Relaxed structures from a DFT study of the reaction Hf-O-H* + Sn(NMe2)4 → Hf-O-Sn(NMe2)3* + HNMe2 (next cycle's ligand exchange; following O-H* + HfCl4 → O-HfCl3* + HCl and then O-HfCl3* + H2O → O-HfCl2(OH)* + HCl and then O-HfCl2(OH)* + H2O → O-HfCl(OH)2* + HCl and then O-HfCl(OH)2* + H2O → O-Hf(OH)3* + HCl; the grafted Hf is bonded to one O and one OH of the surface) on α-cristobalite SiO2(101) with 4.9 single silanols per nm²

They can include metastable forms and reference structures, such as a clean host or a free molecule. Learned potentials proposed many of the starting structures, and made any amorphous part.

A slab (H18HfO67Si32), relaxed in r2SCAN+rVV10 with the first 40 atoms held:
118
Lattice="12.8567 0 0 -2.0524 12.6918 0 0 0 30" pbc="T T F"
H 7.08 2.814 6
H 3.353 5.987 6
H -0.375 9.16 6
H 8.755 12.333 6
H 1.73 0.184 6.474
H 10.859 3.357 6.474
H 7.132 6.53 6.474
H 3.405 9.703 6.474
O 5.86 1.102 7.332
O 2.133 4.275 7.332
O 11.262 7.448 7.332
O 7.535 10.621 7.332
Si 6.589 2.542 7.355
Si 2.862 5.715 7.355
Si -0.866 8.888 7.355
Si 8.264 12.061 7.355
Si 2.254 0.294 7.843
O 9.266 0.518 7.774
Si 11.383 3.467 7.843
O 5.539 3.691 7.774
Si 7.656 6.64 7.843
O 1.812 6.864 7.774
Si 3.929 9.813 7.843
O 10.942 10.037 7.774
O 0 2.816 7.898
O 9.129 5.989 7.898
O 5.402 9.162 7.898
O 1.675 12.335 7.898
Si 5.232 0.017 8.345
O 2.383 1.84 8.29
Si 1.505 3.19 8.345
O 11.512 5.013 8.29
Si 10.634 6.363 8.345
O 7.785 8.186 8.29
Si 6.907 9.536 8.345
O 4.058 11.358 8.29
O 7.806 2.577 8.414
O 4.078 5.75 8.414
O 0.351 8.923 8.414
O 9.48 12.096 8.414
Si 9.108 1.721 8.849
Si 1.648 8.062 8.849
Si 10.78 11.238 8.85
O 10.408 2.677 8.864
Si 5.376 4.892 8.853
O 6.679 5.847 8.863
O 2.951 9.02 8.864
O -0.774 12.193 8.864
O 5.244 0.662 9.827
O 1.544 3.839 9.82
O 10.639 7.009 9.825
O 6.923 10.158 9.835
O 8.945 1.136 10.349
O 5.184 4.316 10.349
O 1.445 7.457 10.331
O 10.581 10.662 10.343
O 0.107 2.172 11.232
Si 4.583 0.427 11.277
Si 0.885 3.593 11.266
O 9.203 5.379 11.285
Si 9.998 6.789 11.288
O 5.473 8.525 11.311
Si 6.294 9.915 11.296
O 1.77 11.693 11.264
O -0.14 4.792 11.602
O 8.998 8.006 11.643
O 5.289 11.144 11.641
O 3.584 1.631 11.652
Si 9.46 1.384 11.865
Si 5.689 4.524 11.875
Si 1.954 7.659 11.853
Si -1.75 10.87 11.861
O 10.918 0.754 12.133
O 7.154 3.88 12.081
O 3.42 7.024 12.066
O -0.289 10.215 12.05
O 9.563 2.948 12.218
O 2.099 9.23 12.199
O -1.6 12.438 12.222
O 5.822 6.087 12.251
Si 1.249 10.597 12.347
O 5.779 0.448 12.38
Si 12.473 1.118 12.366
O 2.038 3.61 12.397
Si 8.683 4.298 12.378
O 11.183 6.79 12.387
Si 4.947 7.436 12.404
O 7.454 9.957 12.417
Si 5.076 12.333 12.699
O 8.396 0.616 12.829
Si 3.364 2.771 12.795
O 4.65 3.752 12.845
Si -0.366 5.915 12.75
O 0.912 6.906 12.834
Si 8.801 9.13 12.801
O 10.062 10.137 12.846
O -0.149 1.779 13.837
O 1.506 11.189 13.819
O 8.803 4.895 13.879
O 5.2 7.997 13.895
H 0.757 1.742 14.175
O 3.028 2.123 14.236
H 9.684 5.114 14.205
O -0.698 5.201 14.173
O 4.757 11.663 14.192
H -0.358 4.31 14.311
O 8.657 8.49 14.277
H 7.877 7.952 14.442
H 4.605 8.598 14.394
H 5.295 10.904 14.46
H 3.721 1.625 14.722
Hf 2.709 11.386 15.33
O 4.983 0.659 15.514
O 3.851 9.723 15.534
H 5.75 1.231 15.554
H 3.608 9.121 16.244
O 1.638 11.018 16.87
H 1.047 11.315 17.556

A slab (C8H42HfN4O67Si32Sn), relaxed in r2SCAN+rVV10 with the first 40 atoms held:
155
Lattice="12.8567 0 0 -2.0524 12.6918 0 0 0 30" pbc="T T F"
H 7.08 2.814 6
H 3.353 5.987 6
H -0.375 9.16 6
H 8.755 12.333 6
H 1.73 0.184 6.474
H 10.859 3.357 6.474
H 7.132 6.53 6.474
H 3.405 9.703 6.474
O 5.86 1.102 7.332
O 2.133 4.275 7.332
O 11.262 7.448 7.332
O 7.535 10.621 7.332
Si 6.589 2.542 7.355
Si 2.862 5.715 7.355
Si -0.866 8.888 7.355
Si 8.264 12.061 7.355
Si 2.254 0.294 7.843
O 9.266 0.518 7.774
Si 11.383 3.467 7.843
O 5.539 3.691 7.774
Si 7.656 6.64 7.843
O 1.812 6.864 7.774
Si 3.929 9.813 7.843
O 10.942 10.037 7.774
O 0 2.816 7.898
O 9.129 5.989 7.898
O 5.402 9.162 7.898
O 1.675 12.335 7.898
Si 5.232 0.017 8.345
O 2.383 1.84 8.29
Si 1.505 3.19 8.345
O 11.512 5.013 8.29
Si 10.634 6.363 8.345
O 7.785 8.186 8.29
Si 6.907 9.536 8.345
O 4.058 11.358 8.29
O 7.806 2.577 8.414
O 4.078 5.75 8.414
O 0.351 8.923 8.414
O 9.48 12.096 8.414
Si 1.644 8.064 8.841
Si 9.105 1.718 8.857
O 10.408 2.673 8.866
Si 5.378 4.896 8.86
O 6.685 5.844 8.862
O 2.953 9.012 8.868
Si 10.779 11.238 8.851
O -0.775 12.194 8.863
O 5.244 0.66 9.827
O 1.542 3.817 9.83
O 10.651 6.993 9.83
O 6.981 10.167 9.826
O 1.38 7.455 10.312
O 10.58 10.659 10.343
O 8.917 1.148 10.363
O 5.185 4.386 10.383
O 0.089 2.131 11.229
O 5.561 8.424 11.165
O 1.76 11.652 11.204
Si 4.586 0.38 11.274
Si 0.883 3.542 11.272
O 9.272 5.284 11.267
Si 10.02 6.723 11.287
Si 6.327 9.848 11.258
O -0.141 4.744 11.615
O 5.273 11.035 11.585
O 3.601 1.586 11.68
O 8.982 7.901 11.658
Si 1.916 7.644 11.818
Si 9.399 1.319 11.902
Si 5.654 4.568 11.926
O 3.395 7.016 11.949
Si 11.089 10.848 11.869
O 10.881 0.732 12.135
O 7.132 3.959 12.133
O -0.301 10.211 12.065
O 2.056 9.199 12.216
O 9.462 2.869 12.34
Si 4.895 7.49 12.316
Si 1.244 10.604 12.343
O -1.644 12.41 12.259
O 5.787 0.353 12.37
Si 12.435 1.094 12.374
O 2.029 3.548 12.409
Si 8.683 4.283 12.404
O 5.744 6.116 12.404
O 11.199 6.752 12.394
O 7.449 9.864 12.418
Si 5.043 12.178 12.692
O 8.367 0.469 12.835
Si 3.365 2.725 12.819
Si -0.355 5.87 12.757
O 0.928 6.86 12.836
Si 8.803 9.045 12.8
O 10.04 10.081 12.826
O 4.63 3.737 12.856
O 4.959 8.391 13.667
O -0.197 1.783 13.834
O 1.546 11.229 13.775
O 8.863 4.98 13.867
H 5.072 10.459 14.089
O 4.715 11.367 14.114
H 0.687 1.687 14.214
H 9.767 5.037 14.204
O -0.682 5.163 14.187
H 4.166 8.505 14.247
O 3.048 2.094 14.267
H -0.353 4.266 14.316
H 8.394 7.47 14.321
O 8.683 8.387 14.272
H 3.747 1.59 14.741
H 2.199 8.813 14.696
H 0.339 9.19 15.202
O 2.917 9.195 15.214
H 5.845 1.225 15.36
Hf 2.678 11.383 15.408
O 5.087 0.647 15.459
H 3.625 6.185 15.508
H 0.416 7.435 15.547
H 5.021 7.237 15.825
C 0.097 8.414 15.933
H -0.996 8.391 15.996
H 5.413 9.345 15.969
C 4.345 6.515 16.279
H 4.944 5.635 16.546
H 6.069 10.899 16.51
O 1.3 11.275 16.739
C 5.41 10.068 16.784
H 0.741 10.517 17.053
N 4.048 10.561 17.053
N 0.644 8.735 17.251
N 3.728 7.047 17.476
Sn 2.737 8.836 17.509
H 2.23 5.513 17.587
H 5.838 9.577 17.666
H 4.771 12.35 17.902
H -0.001 6.84 18.012
C 3.007 6.004 18.196
C 4.112 11.518 18.171
C -0.028 7.911 18.259
H -1.081 8.207 18.326
H 3.12 11.914 18.385
H 3.71 5.223 18.514
H 2.532 6.411 19.091
H 4.506 11.049 19.078
H 0.434 8.046 19.235
N 2.666 9.093 19.537
H 1.023 10.4 19.492
H 4.414 7.982 19.854
C 1.805 10.06 20.173
C 3.758 8.675 20.384
H 2.355 10.951 20.519
H 4.37 9.523 20.74
H 1.313 9.627 21.058
H 3.382 8.162 21.282

A slab (C8H42HfN4O67Si32Sn), relaxed in r2SCAN+rVV10 with the first 40 atoms held:
155
Lattice="12.8567 0 0 -2.0524 12.6918 0 0 0 30" pbc="T T F"
H 7.08 2.814 6
H 3.353 5.987 6
H -0.375 9.16 6
H 8.755 12.333 6
H 1.73 0.184 6.474
H 10.859 3.357 6.474
H 7.132 6.53 6.474
H 3.405 9.703 6.474
O 5.86 1.102 7.332
O 2.133 4.275 7.332
O 11.262 7.448 7.332
O 7.535 10.621 7.332
Si 6.589 2.542 7.355
Si 2.862 5.715 7.355
Si -0.866 8.888 7.355
Si 8.264 12.061 7.355
Si 2.254 0.294 7.843
O 9.266 0.518 7.774
Si 11.383 3.467 7.843
O 5.539 3.691 7.774
Si 7.656 6.64 7.843
O 1.812 6.864 7.774
Si 3.929 9.813 7.843
O 10.942 10.037 7.774
O 0 2.816 7.898
O 9.129 5.989 7.898
O 5.402 9.162 7.898
O 1.675 12.335 7.898
Si 5.232 0.017 8.345
O 2.383 1.84 8.29
Si 1.505 3.19 8.345
O 11.512 5.013 8.29
Si 10.634 6.363 8.345
O 7.785 8.186 8.29
Si 6.907 9.536 8.345
O 4.058 11.358 8.29
O 7.806 2.577 8.414
O 4.078 5.75 8.414
O 0.351 8.923 8.414
O 9.48 12.096 8.414
Si 1.649 8.063 8.849
Si 9.107 1.719 8.853
O 10.407 2.676 8.865
Si 5.378 4.894 8.855
O 6.681 5.847 8.863
O 2.952 9.019 8.864
Si 10.781 11.238 8.852
O -0.775 12.196 8.863
O 5.234 0.661 9.824
O 1.533 3.84 9.819
O 10.626 7.005 9.828
O 6.948 10.172 9.824
O 1.442 7.459 10.331
O 10.6 10.662 10.348
O 8.936 1.139 10.356
O 5.189 4.338 10.36
O 0.061 2.2 11.238
Si 4.565 0.451 11.275
Si 0.856 3.612 11.259
O 9.189 5.384 11.302
Si 9.979 6.8 11.291
O 5.471 8.527 11.251
Si 6.277 9.926 11.261
O 1.732 11.731 11.294
O 3.585 1.68 11.62
O -0.159 4.825 11.582
O 8.979 8.019 11.643
O 5.26 11.156 11.558
Si 9.42 1.37 11.886
Si 5.663 4.563 11.894
Si 1.937 7.691 11.855
Si -1.759 10.89 11.874
O 7.122 3.919 12.14
O 3.403 7.059 12.085
O -0.303 10.251 12.123
O 10.887 0.768 12.167
O 9.504 2.936 12.248
O 2.077 9.261 12.181
O -1.629 12.464 12.217
O 5.797 6.125 12.276
O 5.772 0.475 12.366
Si 12.444 1.141 12.374
O 2.002 3.63 12.397
Si 8.664 4.31 12.399
O 11.161 6.809 12.394
Si 4.932 7.488 12.386
O 7.417 9.973 12.405
Si 1.246 10.634 12.399
Si -0.38 5.938 12.741
Si 5.033 12.3 12.664
O 8.367 0.569 12.838
Si 3.337 2.795 12.778
O 0.893 6.934 12.836
Si 8.77 9.154 12.79
O 10.029 10.162 12.841
O 4.605 3.801 12.851
O -0.157 1.8 13.845
O 5.191 8.159 13.833
O 8.826 4.913 13.898
O 1.551 11.2 13.863
O 4.691 11.506 14.09
H 0.76 1.771 14.157
O 3.007 2.117 14.204
O -0.705 5.206 14.159
H 9.713 5.172 14.178
H 5.171 10.671 14.201
H -0.381 4.306 14.274
O 8.609 8.521 14.27
H 7.794 8.036 14.433
H 4.485 8.581 14.396
H 3.701 1.556 14.637
H 5.769 1.215 15.209
H 6.686 4.087 15.236
O 4.952 0.693 15.366
O 3.563 9.476 15.408
Hf 2.733 11.352 15.445
H 8.746 3.008 15.695
H 5.154 3.41 15.798
H 3.127 8.814 15.952
C 6.197 3.577 16.071
H 5.99 12.234 16.053
N 6.877 2.299 16.313
H 5.806 10.512 16.444
C 8.298 2.528 16.57
H 8.82 1.585 16.745
H 3.356 2.529 16.694
H 0.444 11.014 16.827
O 1.393 11.132 16.826
C 5.702 11.531 16.834
H 6.229 4.256 16.937
H 2.543 1.006 17.077
N 4.301 11.754 17.247
H 8.479 3.181 17.437
C 3.026 1.894 17.512
H 6.398 11.631 17.671
Sn 5.972 1.108 17.755
H 2.262 2.447 18.074
H 4.154 9.828 18.094
N 4.117 1.57 18.407
C 4.007 10.871 18.395
H 2.972 10.995 18.706
H 4.667 11.075 19.245
H 1.078 12.602 19.319
H 9.077 1.505 19.42
H 6.372 12.548 19.436
C 3.657 0.841 19.579
N 6.943 1.347 19.552
C 8.278 0.863 19.827
H 7.44 3.409 19.855
H 5.713 2.999 19.973
H 2.958 1.468 20.149
H 4.497 0.597 20.231
C 6.721 2.639 20.183
H 8.434 0.81 20.914
H 6.826 2.546 21.273

A slab (C8H42HfN4O67Si32Sn), relaxed in r2SCAN+rVV10 with the first 40 atoms held:
155
Lattice="12.8567 0 0 -2.0524 12.6918 0 0 0 30" pbc="T T F"
H 7.08 2.814 6
H 3.353 5.987 6
H -0.375 9.16 6
H 8.755 12.333 6
H 1.73 0.184 6.474
H 10.859 3.357 6.474
H 7.132 6.53 6.474
H 3.405 9.703 6.474
O 5.86 1.102 7.332
O 2.133 4.275 7.332
O 11.262 7.448 7.332
O 7.535 10.621 7.332
Si 6.589 2.542 7.355
Si 2.862 5.715 7.355
Si -0.866 8.888 7.355
Si 8.264 12.061 7.355
Si 2.254 0.294 7.843
O 9.266 0.518 7.774
Si 11.383 3.467 7.843
O 5.539 3.691 7.774
Si 7.656 6.64 7.843
O 1.812 6.864 7.774
Si 3.929 9.813 7.843
O 10.942 10.037 7.774
O 0 2.816 7.898
O 9.129 5.989 7.898
O 5.402 9.162 7.898
O 1.675 12.335 7.898
Si 5.232 0.017 8.345
O 2.383 1.84 8.29
Si 1.505 3.19 8.345
O 11.512 5.013 8.29
Si 10.634 6.363 8.345
O 7.785 8.186 8.29
Si 6.907 9.536 8.345
O 4.058 11.358 8.29
O 7.806 2.577 8.414
O 4.078 5.75 8.414
O 0.351 8.923 8.414
O 9.48 12.096 8.414
Si 1.651 8.063 8.847
Si 9.107 1.721 8.855
O 10.408 2.676 8.866
Si 5.375 4.894 8.851
O 6.682 5.844 8.864
O 2.952 9.023 8.863
Si 10.78 11.236 8.857
O -0.775 12.193 8.863
O 5.239 0.66 9.824
O 1.509 3.839 9.821
O 10.662 6.987 9.833
O 6.945 10.177 9.822
O 1.472 7.451 10.327
O 8.927 1.17 10.369
O 5.153 4.343 10.352
O 10.594 10.66 10.356
Si 4.563 0.459 11.272
O 0.086 2.19 11.274
Si 0.858 3.616 11.277
O 9.183 5.383 11.305
Si 10.013 6.777 11.29
O 5.492 8.518 11.258
Si 6.281 9.926 11.261
O 1.712 11.75 11.292
O 3.594 1.696 11.61
O -0.162 4.821 11.622
O 9.013 8.009 11.6
O 5.261 11.147 11.572
Si 1.961 7.71 11.848
Si 9.413 1.383 11.901
Si 5.662 4.547 11.874
Si 11.093 10.871 11.887
O 7.122 3.883 12.047
O 3.424 7.077 12.114
O 2.103 9.286 12.141
O -0.3 10.244 12.123
O 10.878 0.772 12.155
O -1.657 12.441 12.247
O 9.489 2.938 12.32
O 5.82 6.108 12.273
O 5.768 0.469 12.367
Si 12.434 1.132 12.397
O 2.029 3.651 12.386
Si 8.64 4.312 12.392
O 11.162 6.768 12.424
Si 4.963 7.475 12.395
O 7.435 9.971 12.392
Si 1.248 10.638 12.389
Si 5.03 12.3 12.669
O 8.363 0.565 12.843
Si 3.345 2.803 12.777
Si -0.337 5.949 12.782
O 0.899 6.988 12.823
Si 8.769 9.116 12.759
O 4.626 3.794 12.859
O 10.04 10.106 12.858
O 5.26 8.136 13.845
O -0.22 1.774 13.877
O 8.807 4.896 13.899
O 1.559 11.183 13.861
H 8.818 5.848 14.045
O 4.691 11.519 14.102
H 0.694 1.87 14.18
O 3.006 2.116 14.195
O 8.497 8.368 14.182
H 5.175 10.69 14.227
H 11.997 4.43 14.333
O -0.423 5.283 14.252
H 7.557 8.265 14.38
H 4.557 8.574 14.402
H 3.687 1.541 14.628
H 5.738 1.208 15.232
H 6.574 4.094 15.255
O 4.926 0.676 15.376
O 3.614 9.473 15.394
Hf 2.736 11.333 15.445
H 8.659 3.091 15.83
H 5.044 3.388 15.784
H 3.181 8.802 15.93
C 6.074 3.584 16.086
H 5.945 12.337 16.076
N 6.781 2.33 16.368
H 5.841 10.607 16.461
H 3.236 2.479 16.666
C 8.181 2.61 16.689
H 0.453 10.924 16.816
O 1.399 11.065 16.821
H 8.721 1.687 16.908
H 6.063 4.277 16.941
C 5.687 11.619 16.853
H 2.456 0.926 16.994
N 4.275 11.774 17.261
C 2.899 1.818 17.461
H 8.297 3.282 17.553
H 6.375 11.749 17.694
Sn 5.858 1.112 17.776
H 2.102 2.338 18.008
H 4.213 9.837 18.092
N 3.972 1.509 18.385
C 4.016 10.869 18.4
H 2.973 10.943 18.704
H 0.956 12.496 19.236
H 4.659 11.098 19.256
C 3.5 0.745 19.529
H 8.895 1.633 19.541
H 6.281 12.645 19.472
N 6.77 1.356 19.603
C 8.121 0.933 19.899
H 5.45 2.934 20.036
H 7.158 3.427 19.988
H 2.769 1.341 20.09
H 4.328 0.51 20.2
C 6.467 2.613 20.267
H 8.25 0.844 20.986
H 6.542 2.489 21.357

A slab (C8H42HfN4O67Si32Sn), relaxed in r2SCAN+rVV10 with the first 40 atoms held:
155
Lattice="12.8567 0 0 -2.0524 12.6918 0 0 0 30" pbc="T T F"
H 7.08 2.814 6
H 3.353 5.987 6
H -0.375 9.16 6
H 8.755 12.333 6
H 1.73 0.184 6.474
H 10.859 3.357 6.474
H 7.132 6.53 6.474
H 3.405 9.703 6.474
O 5.86 1.102 7.332
O 2.133 4.275 7.332
O 11.262 7.448 7.332
O 7.535 10.621 7.332
Si 6.589 2.542 7.355
Si 2.862 5.715 7.355
Si -0.866 8.888 7.355
Si 8.264 12.061 7.355
Si 2.254 0.294 7.843
O 9.266 0.518 7.774
Si 11.383 3.467 7.843
O 5.539 3.691 7.774
Si 7.656 6.64 7.843
O 1.812 6.864 7.774
Si 3.929 9.813 7.843
O 10.942 10.037 7.774
O 0 2.816 7.898
O 9.129 5.989 7.898
O 5.402 9.162 7.898
O 1.675 12.335 7.898
Si 5.232 0.017 8.345
O 2.383 1.84 8.29
Si 1.505 3.19 8.345
O 11.512 5.013 8.29
Si 10.634 6.363 8.345
O 7.785 8.186 8.29
Si 6.907 9.536 8.345
O 4.058 11.358 8.29
O 7.806 2.577 8.414
O 4.078 5.75 8.414
O 0.351 8.923 8.414
O 9.48 12.096 8.414
Si 1.649 8.063 8.85
Si 9.108 1.72 8.85
O 10.407 2.677 8.865
Si 5.377 4.894 8.854
O 6.681 5.848 8.863
O 2.952 9.019 8.864
Si 10.782 11.238 8.853
O -0.775 12.197 8.862
O 5.237 0.661 9.826
O 1.532 3.842 9.818
O 10.624 7.004 9.828
O 6.943 10.165 9.827
O 1.441 7.459 10.331
O 8.936 1.138 10.352
O 5.189 4.337 10.358
O 10.604 10.663 10.35
O 0.055 2.206 11.233
Si 4.561 0.448 11.273
Si 0.85 3.617 11.255
O 9.17 5.399 11.307
Si 9.972 6.808 11.29
O 5.458 8.537 11.275
Si 6.272 9.931 11.267
O 1.731 11.728 11.284
O 3.579 1.677 11.618
O -0.164 4.831 11.576
O 8.979 8.034 11.637
O 5.262 11.169 11.555
Si 9.423 1.383 11.878
Si 5.66 4.563 11.892
Si 1.931 7.692 11.857
Si -1.756 10.896 11.878
O 7.118 3.917 12.144
O 3.396 7.055 12.089
O -0.301 10.259 12.13
O 10.885 0.774 12.165
O 9.509 2.95 12.229
O 2.075 9.261 12.182
O -1.63 12.472 12.212
O 5.792 6.126 12.274
O 5.762 0.474 12.375
Si 12.441 1.146 12.371
O 1.997 3.632 12.393
Si 8.658 4.315 12.4
O 11.152 6.809 12.396
Si 4.922 7.484 12.399
O 7.413 9.982 12.41
Si 1.251 10.638 12.402
Si -0.387 5.94 12.74
Si 5.038 12.314 12.659
O 8.362 0.593 12.83
Si 3.33 2.798 12.77
O 4.6 3.799 12.847
O 0.884 6.936 12.834
Si 8.769 9.164 12.79
O 10.026 10.172 12.842
O -0.162 1.81 13.839
O 8.822 4.905 13.904
O 5.177 8.127 13.859
O 1.574 11.216 13.855
O 4.715 11.539 14.098
H 0.749 1.756 14.164
O 3.001 2.121 14.201
O -0.709 5.199 14.154
H 9.707 5.181 14.175
H -0.396 4.294 14.257
O 8.603 8.52 14.265
H 5.242 10.743 14.256
H 7.78 8.047 14.426
H 4.481 8.573 14.408
H 3.692 1.555 14.627
H 5.748 1.269 15.123
H 6.517 4.252 15.277
O 4.976 0.753 15.418
Hf 2.76 11.369 15.438
O 3.562 9.49 15.458
H 5.01 3.453 15.738
H 8.625 3.387 15.983
H 6.021 12.539 15.989
C 6.013 3.709 16.083
H 3.196 8.837 16.06
N 6.781 2.501 16.395
H 6.05 10.808 16.381
H 3.16 2.206 16.635
C 8.136 2.856 16.805
C 5.823 11.807 16.771
H 5.924 4.399 16.937
O 1.49 11.381 16.869
H 8.723 1.961 17.026
N 4.409 11.86 17.194
H 1.45 12.183 17.455
H 6.51 11.988 17.604
Sn 5.878 1.15 17.685
C 2.953 2.027 17.688
H 8.167 3.509 17.69
H 1.934 1.628 17.762
H 4.493 9.916 17.992
H 2.969 2.991 18.218
N 3.895 1.064 18.252
C 4.224 10.925 18.32
H 3.18 10.914 18.631
H 4.854 11.181 19.179
H 8.335 0.096 19.511
N 6.727 1.451 19.543
H 8.839 1.792 19.607
C 3.613 0.827 19.664
H 2.629 0.352 19.756
H 5.387 3.061 19.784
C 8.068 1.069 19.923
H 7.092 3.533 19.878
H 4.361 0.168 20.104
C 6.373 2.733 20.125
H 3.591 1.751 20.258
H 8.138 0.985 21.017
H 6.332 2.663 21.221

A slab (C6H35HfN3O67Si32Sn), relaxed in r2SCAN+rVV10 with the first 40 atoms held:
145
Lattice="12.8567 0 0 -2.0524 12.6918 0 0 0 30" pbc="T T F"
H 7.08 2.814 6
H 3.353 5.987 6
H -0.375 9.16 6
H 8.755 12.333 6
H 1.73 0.184 6.474
H 10.859 3.357 6.474
H 7.132 6.53 6.474
H 3.405 9.703 6.474
O 5.86 1.102 7.332
O 2.133 4.275 7.332
O 11.262 7.448 7.332
O 7.535 10.621 7.332
Si 6.589 2.542 7.355
Si 2.862 5.715 7.355
Si -0.866 8.888 7.355
Si 8.264 12.061 7.355
Si 2.254 0.294 7.843
O 9.266 0.518 7.774
Si 11.383 3.467 7.843
O 5.539 3.691 7.774
Si 7.656 6.64 7.843
O 1.812 6.864 7.774
Si 3.929 9.813 7.843
O 10.942 10.037 7.774
O 0 2.816 7.898
O 9.129 5.989 7.898
O 5.402 9.162 7.898
O 1.675 12.335 7.898
Si 5.232 0.017 8.345
O 2.383 1.84 8.29
Si 1.505 3.19 8.345
O 11.512 5.013 8.29
Si 10.634 6.363 8.345
O 7.785 8.186 8.29
Si 6.907 9.536 8.345
O 4.058 11.358 8.29
O 7.806 2.577 8.414
O 4.078 5.75 8.414
O 0.351 8.923 8.414
O 9.48 12.096 8.414
Si 1.646 8.063 8.844
Si 9.106 1.718 8.857
O 10.408 2.673 8.866
Si 5.378 4.896 8.855
O 6.683 5.846 8.863
O 2.951 9.016 8.865
Si 10.781 11.238 8.851
O -0.775 12.196 8.863
O 5.226 0.663 9.825
O 1.541 3.823 9.827
O 10.662 6.996 9.826
O 6.952 10.165 9.831
O 1.404 7.449 10.314
O 10.594 10.663 10.347
O 8.922 1.156 10.367
O 5.188 4.358 10.368
O 0.089 2.14 11.225
O 9.234 5.311 11.246
O 5.5 8.484 11.222
Si 4.581 0.414 11.282
Si 0.869 3.559 11.263
Si 10.006 6.739 11.272
Si 6.307 9.882 11.28
O 1.763 11.683 11.269
O -0.165 4.754 11.597
O 8.981 7.936 11.613
O 5.282 11.091 11.621
O 3.587 1.621 11.675
Si 1.935 7.646 11.826
Si 9.404 1.346 11.905
Si 5.661 4.569 11.903
Si 11.098 10.857 11.875
O 3.403 7 11.983
O 10.88 0.749 12.148
O 7.129 3.938 12.132
O -0.293 10.227 12.091
O 2.075 9.208 12.189
O 9.486 2.904 12.318
O 5.774 6.117 12.347
O -1.644 12.422 12.262
O 5.792 0.431 12.362
Si 12.436 1.107 12.371
O 2.008 3.577 12.409
Si 8.675 4.299 12.387
O 11.169 6.749 12.395
Si 4.904 7.491 12.364
O 7.456 9.891 12.416
Si 1.258 10.593 12.371
Si -0.37 5.882 12.742
Si 5.036 12.24 12.715
Si 3.354 2.766 12.808
O 0.906 6.874 12.815
Si 8.803 9.058 12.776
O 10.041 10.093 12.825
O 8.364 0.53 12.855
O 4.619 3.776 12.852
O -0.187 1.801 13.832
O 8.856 5.004 13.849
O 4.998 8.286 13.758
O 1.554 11.174 13.831
H 0.719 1.758 14.17
H 9.763 5.057 14.18
O -0.677 5.162 14.172
H 8.463 7.413 14.23
O 8.691 8.349 14.226
O 4.648 11.512 14.154
O 3.056 2.147 14.269
H -0.382 4.249 14.267
H 4.941 10.59 14.254
H 2.778 6.078 14.649
H 4.649 7.822 14.632
H 3.821 1.756 14.759
H 5.963 1.309 15.255
H 5.026 5.356 15.281
H 2.141 7.603 15.27
O 5.125 0.882 15.441
Hf 2.557 11.643 15.449
C 2.741 6.728 15.53
N 4.102 7.137 15.899
H 6.728 8.554 15.944
C 4.943 5.971 16.185
H 2.232 6.177 16.331
O 3.512 10.183 16.273
H 5.943 6.289 16.481
H 7.116 10.124 16.658
O 1.11 11.801 16.723
H 0.329 12.341 16.833
C 7.002 9.051 16.877
H 4.529 5.339 16.98
H 7.986 8.67 17.173
Sn 4.113 8.651 17.325
N 6.025 8.784 17.923
H 1.447 9.797 18.196
H 0.853 8.124 18.3
C 1.504 8.874 18.775
N 2.883 8.428 18.907
H 6.417 10.566 19.036
H 2.432 6.353 19.2
C 6.326 9.477 19.164
C 3.003 7.183 19.646
H 7.279 9.113 19.566
H 4.049 6.876 19.72
H 1.094 9.078 19.772
H 5.55 9.286 19.908
H 2.627 7.322 20.667
